Relaxed structures from a DFT study of the Σ3 (77-2)/(1 1 10)[1-10] asymmetric tilt grain boundary in bcc W

They can include metastable forms and reference structures, such as a clean host or a free molecule. Learned potentials proposed many of the starting structures, and made any amorphous part.

One form of the boundary (W83), relaxed in r2SCAN:
83
Lattice="4.4816 0 0 0 11.3155 -0.0024 2.2408 3.944 26.4837" pbc="T T T"
W 0 0 0
W 2.241 1.549 0.311
W 4.482 3.112 0.632
W 2.241 4.663 0.933
W 4.482 6.214 1.254
W 2.241 7.772 1.572
W 4.482 9.323 1.872
W 2.241 10.871 2.206
W 4.482 1.114 2.503
W 2.241 2.645 2.823
W 4.482 4.2 3.136
W 2.241 5.773 3.425
W 4.482 7.3 3.754
W 2.241 8.866 4.114
W 4.482 10.479 4.333
W 2.241 11.971 4.71
W 4.482 2.18 5.095
W 2.241 3.843 5.233
W 4.482 5.308 5.642
W 2.241 6.793 6.026
W 4.482 8.637 6.096
W 2.241 2.065 7.005
W 4.482 11.345 7.043
W 2.241 9.11 7.494
W 4.482 6.826 7.876
W 2.241 4.671 7.989
W 4.482 2.416 8.397
W 2.241 11.47 8.713
W 4.482 9.313 9.018
W 2.241 7.078 9.323
W 4.482 4.832 9.608
W 2.241 2.645 9.946
W 4.482 11.744 10.268
W 2.241 9.517 10.601
W 4.482 7.296 10.907
W 2.241 5.073 11.202
W 4.482 2.863 11.513
W 2.241 11.96 11.832
W 4.482 9.738 12.156
W 2.241 7.511 12.455
W 4.482 5.293 12.757
W 2.241 3.081 13.084
W 4.482 12.173 13.4
W 2.241 9.961 13.727
W 4.482 7.743 14.03
W 2.241 5.516 14.329
W 4.482 3.294 14.652
W 2.241 12.391 14.972
W 4.482 10.181 15.282
W 2.241 7.958 15.577
W 4.482 5.737 15.883
W 2.241 3.51 16.217
W 4.482 12.609 16.539
W 2.241 10.422 16.876
W 4.482 8.176 17.162
W 2.241 5.941 17.466
W 4.482 3.784 17.771
W 2.241 12.838 18.087
W 4.482 10.583 18.495
W 2.241 8.428 18.608
W 4.482 6.144 18.99
W 2.241 3.909 19.441
W 4.482 13.189 19.48
W 2.241 6.617 20.388
W 4.482 8.461 20.458
W 2.241 9.946 20.842
W 4.482 11.411 21.252
W 2.241 13.073 21.39
W 4.482 3.283 21.775
W 2.241 4.775 22.152
W 4.482 6.388 22.371
W 2.241 7.954 22.73
W 4.482 9.481 23.059
W 2.241 11.054 23.348
W 4.482 12.609 23.662
W 2.241 14.14 23.981
W 4.482 4.383 24.278
W 2.241 5.931 24.612
W 4.482 7.482 24.912
W 2.241 9.04 25.23
W 4.482 10.59 25.551
W 2.241 12.142 25.852
W 4.482 13.705 26.174

One form of the boundary (W160), relaxed in r2SCAN:
160
Lattice="8.9633 0 -0.0004 4.4816 11.3155 -0.0049 -4.4751 -0.6727 25.5495" pbc="T T T"
W 8.962 5.649 -0.003
W 4.481 5.656 0.002
W 6.72 7.207 0.309
W 11.205 7.209 0.309
W 4.485 8.769 0.634
W 8.959 8.765 0.629
W 6.721 10.318 0.931
W 11.205 10.318 0.937
W 4.48 0.554 1.261
W 8.963 0.554 1.256
W 2.245 2.113 1.564
W 6.72 2.116 1.574
W 4.485 3.666 1.874
W 8.961 3.655 1.88
W 2.239 5.209 2.2
W 6.725 5.209 2.204
W 4.477 6.766 2.508
W 8.967 6.777 2.502
W 6.719 8.305 2.809
W 11.206 8.314 2.802
W 8.96 9.874 3.121
W 4.481 9.875 3.171
W 2.215 0.14 3.434
W 6.742 0.125 3.436
W 4.487 1.647 3.753
W 8.959 1.652 3.75
W 2.234 3.205 4.068
W 6.73 3.206 4.118
W 4.506 4.795 4.358
W 8.944 4.812 4.359
W 2.237 6.307 4.706
W 6.729 6.314 4.705
W 4.496 7.833 5.069
W 8.95 7.858 5.08
W 6.758 9.537 5.186
W 11.154 9.51 5.199
W 8.953 10.981 5.641
W 2.227 1.15 6.057
W 6.752 1.128 6.053
W 4.442 2.89 6.111
W 9 2.926 6.092
W 4.477 10.121 6.541
W 2.246 4.33 6.575
W 4.52 5.716 7.032
W 8.934 5.751 7.021
W 2.251 7.731 7.001
W 6.723 7.792 6.993
W 6.727 3.454 7.471
W 0.005 1.136 7.851
W 4.479 1.143 7.911
W 11.177 10.326 8.015
W 6.753 10.351 8.017
W 4.485 8.113 8.403
W 8.966 8.114 8.413
W 6.721 5.848 8.705
W 2.25 5.876 8.797
W 0.026 3.676 8.946
W 4.46 3.679 8.958
W 2.239 1.441 9.329
W 6.732 1.44 9.324
W 8.971 10.504 9.648
W 4.476 10.518 9.664
W 2.24 8.322 9.982
W 6.73 8.328 9.969
W 4.495 6.091 10.28
W 8.957 6.102 10.264
W 2.24 3.866 10.562
W 6.73 3.877 10.576
W 0.006 1.666 10.889
W 4.48 1.67 10.902
W 6.722 10.767 11.206
W 11.21 10.752 11.216
W 4.487 8.531 11.524
W 8.961 8.533 11.537
W 6.725 6.314 11.837
W 2.243 6.321 11.855
W 0.002 4.1 12.146
W 4.484 4.1 12.141
W 6.726 1.878 12.442
W 2.242 1.882 12.452
W 4.485 10.975 12.772
W 8.965 10.973 12.772
W 6.727 8.75 13.097
W 2.242 8.755 13.107
W 4.485 6.533 13.408
W 8.966 6.532 13.403
W 2.243 4.318 13.712
W 6.726 4.311 13.694
W 0.007 2.1 14.012
W 4.481 2.102 14.025
W -2.241 -0.12 14.333
W 2.247 -0.135 14.343
W 4.489 8.962 14.647
W 8.963 8.966 14.66
W 2.239 6.755 14.974
W 6.729 6.766 14.987
W 0.012 4.53 15.285
W 4.474 4.541 15.269
W 2.238 2.305 15.58
W 6.728 2.31 15.567
W -0.003 0.128 15.901
W 4.493 0.114 15.885
W 2.237 9.192 16.225
W 6.729 9.191 16.22
W 4.508 6.953 16.591
W 8.943 6.956 16.603
W 2.248 4.784 16.844
W 6.718 4.756 16.752
W 0.003 2.518 17.136
W 4.483 2.52 17.146
W -2.208 0.306 17.534
W 2.216 0.281 17.532
W 4.489 9.489 17.639
W 8.963 9.496 17.698
W 2.242 7.178 18.078
W 6.718 2.901 18.548
W 0.034 4.881 18.528
W 4.449 4.916 18.517
W 2.246 2.841 18.556
W 4.492 0.511 19.008
W 6.722 6.302 18.974
W 4.527 7.743 19.438
W -0.031 7.706 19.457
W 2.217 9.504 19.496
W 6.742 9.483 19.492
W 0.015 -0.349 19.909
W -2.185 1.123 20.35
W 2.21 1.096 20.363
W 0.019 2.775 20.469
W 4.472 2.8 20.48
W 2.239 4.318 20.844
W 6.731 4.325 20.843
W 0.025 5.82 21.19
W 4.463 5.837 21.191
W 2.239 7.427 21.431
W 6.735 7.427 21.481
W 0.01 8.98 21.799
W 4.482 8.985 21.796
W 2.226 10.507 22.113
W 6.753 10.492 22.115
W 0.009 0.758 22.428
W 4.488 0.757 22.378
W -2.238 2.318 22.747
W 2.25 2.327 22.74
W 0.001 3.855 23.047
W 4.492 3.866 23.041
W 2.244 5.423 23.345
W 6.729 5.424 23.349
W 0.007 6.977 23.669
W 4.484 6.966 23.675
W 2.248 8.516 23.975
W 6.724 8.519 23.985
W 0.005 10.078 24.293
W 4.489 10.078 24.288
W -2.236 0.314 24.612
W 2.248 0.314 24.618
W 0.009 1.867 24.92
W 4.484 1.863 24.915
W -2.237 3.423 25.24
W 2.249 3.426 25.24

One form of the boundary (W83), relaxed in r2SCAN:
83
Lattice="4.4816 0 0 0 11.3155 0.0001 2.2408 0.2401 26.4925" pbc="T T T"
W 1.12 0.775 0.156
W 3.361 2.328 0.474
W 1.12 3.882 0.777
W 3.361 5.434 1.114
W 1.12 6.991 1.402
W 3.361 8.538 1.721
W 1.12 10.084 2.033
W 3.361 0.338 2.342
W 1.12 1.88 2.642
W 3.361 3.446 3.017
W 1.12 5.046 3.281
W 3.361 6.543 3.602
W 1.12 8.087 3.917
W 3.361 9.668 4.202
W 1.12 11.186 4.548
W 3.361 1.401 4.897
W 1.12 3.173 5.014
W 1.12 6.017 5.917
W 3.361 7.761 5.973
W 3.361 3.684 6.392
W 1.12 9.2 6.423
W 1.12 1.362 6.812
W 3.361 10.654 6.852
W 3.361 5.994 7.724
W 1.12 3.913 7.923
W 3.361 1.704 8.26
W 1.12 10.787 8.633
W 3.361 8.577 8.761
W 1.12 6.336 9.184
W 3.361 4.094 9.527
W 1.12 1.913 9.839
W 3.361 10.989 10.116
W 1.12 8.762 10.354
W 3.361 6.569 10.726
W 1.12 4.349 11.068
W 3.361 2.114 11.391
W 1.12 11.21 11.689
W 3.361 8.998 11.973
W 1.12 6.783 12.297
W 3.361 4.564 12.629
W 1.12 2.343 12.97
W 3.361 0.12 13.246
W 5.602 9.213 13.522
W 3.361 6.992 13.864
W 5.602 4.773 14.196
W 3.361 2.558 14.519
W 5.602 0.346 14.803
W 3.361 9.442 15.101
W 5.602 7.207 15.424
W 3.361 4.987 15.766
W 5.602 2.794 16.138
W 3.361 0.567 16.377
W 5.602 9.643 16.653
W 3.361 7.462 16.966
W 5.602 5.22 17.309
W 3.361 2.979 17.732
W 5.602 0.769 17.86
W 3.361 9.852 18.233
W 5.602 7.643 18.57
W 3.361 5.562 18.769
W 3.361 0.902 19.64
W 5.602 10.194 19.681
W 5.602 2.356 20.07
W 3.361 7.872 20.101
W 3.361 3.795 20.519
W 5.602 5.539 20.576
W 5.602 8.384 21.478
W 3.361 10.155 21.595
W 5.602 0.37 21.945
W 3.361 1.888 22.291
W 5.602 3.469 22.576
W 3.361 5.013 22.89
W 5.602 6.51 23.212
W 3.361 8.11 23.476
W 5.602 9.676 23.851
W 3.361 11.218 24.151
W 5.602 1.472 24.459
W 3.361 3.018 24.772
W 5.602 4.565 25.09
W 3.361 6.122 25.379
W 5.602 7.674 25.715
W 3.361 9.228 26.018
W 5.602 10.781 26.337

One form of the boundary (W83), relaxed in r2SCAN:
83
Lattice="4.4816 0 0 0 11.3155 -0.0034 2.2408 3.9502 26.505" pbc="T T T"
W 0 0 0
W 2.241 1.557 0.343
W 4.482 3.098 0.666
W 2.241 4.652 0.96
W 4.482 6.214 1.232
W 2.241 7.773 1.508
W 4.482 9.337 1.847
W 2.241 10.902 2.193
W 4.482 1.103 2.56
W 2.241 2.638 2.873
W 4.482 4.188 3.181
W 2.241 5.742 3.399
W 4.482 7.348 3.72
W 2.241 8.986 3.915
W 4.482 10.411 4.571
W 2.241 11.968 4.732
W 4.482 2.151 5.11
W 2.241 3.669 5.422
W 4.482 5.326 5.626
W 2.241 7.228 5.601
W 2.241 10.034 6.537
W 4.482 7.861 6.9
W 2.241 5.555 7.389
W 2.241 1.277 7.535
W 4.482 3.409 7.498
W 4.482 10.329 7.987
W 2.241 8.089 8.436
W 4.482 5.847 8.798
W 2.241 3.592 9.057
W 4.482 1.41 9.249
W 2.241 10.548 9.6
W 4.482 8.324 9.962
W 2.241 6.078 10.352
W 4.482 3.834 10.618
W 2.241 1.632 10.874
W 4.482 10.75 11.161
W 2.241 8.537 11.523
W 4.482 6.298 11.873
W 2.241 4.072 12.182
W 4.482 1.86 12.462
W 2.241 10.965 12.763
W 4.482 8.744 13.069
W 2.241 6.513 13.437
W 4.482 4.293 13.743
W 2.241 13.398 14.044
W 4.482 11.186 14.324
W 2.241 8.96 14.633
W 4.482 6.72 14.983
W 2.241 4.507 15.345
W 4.482 13.626 15.632
W 2.241 11.424 15.888
W 4.482 9.179 16.154
W 2.241 6.934 16.545
W 4.482 4.71 16.907
W 2.241 13.848 17.258
W 4.482 11.665 17.449
W 2.241 9.411 17.708
W 4.482 7.169 18.07
W 2.241 4.929 18.519
W 2.241 11.849 19.008
W 4.482 13.981 18.971
W 4.482 9.703 19.117
W 2.241 7.397 19.606
W 4.482 5.223 19.969
W 4.482 8.03 20.905
W 2.241 9.931 20.881
W 4.482 11.589 21.084
W 2.241 13.106 21.396
W 4.482 3.29 21.774
W 2.241 4.847 21.935
W 4.482 6.272 22.591
W 2.241 7.91 22.787
W 4.482 9.515 23.107
W 2.241 11.07 23.326
W 4.482 12.62 23.633
W 2.241 14.154 23.946
W 4.482 4.356 24.313
W 2.241 5.921 24.659
W 4.482 7.485 24.998
W 2.241 9.044 25.274
W 4.482 10.606 25.546
W 2.241 12.16 25.84
W 4.482 13.701 26.163
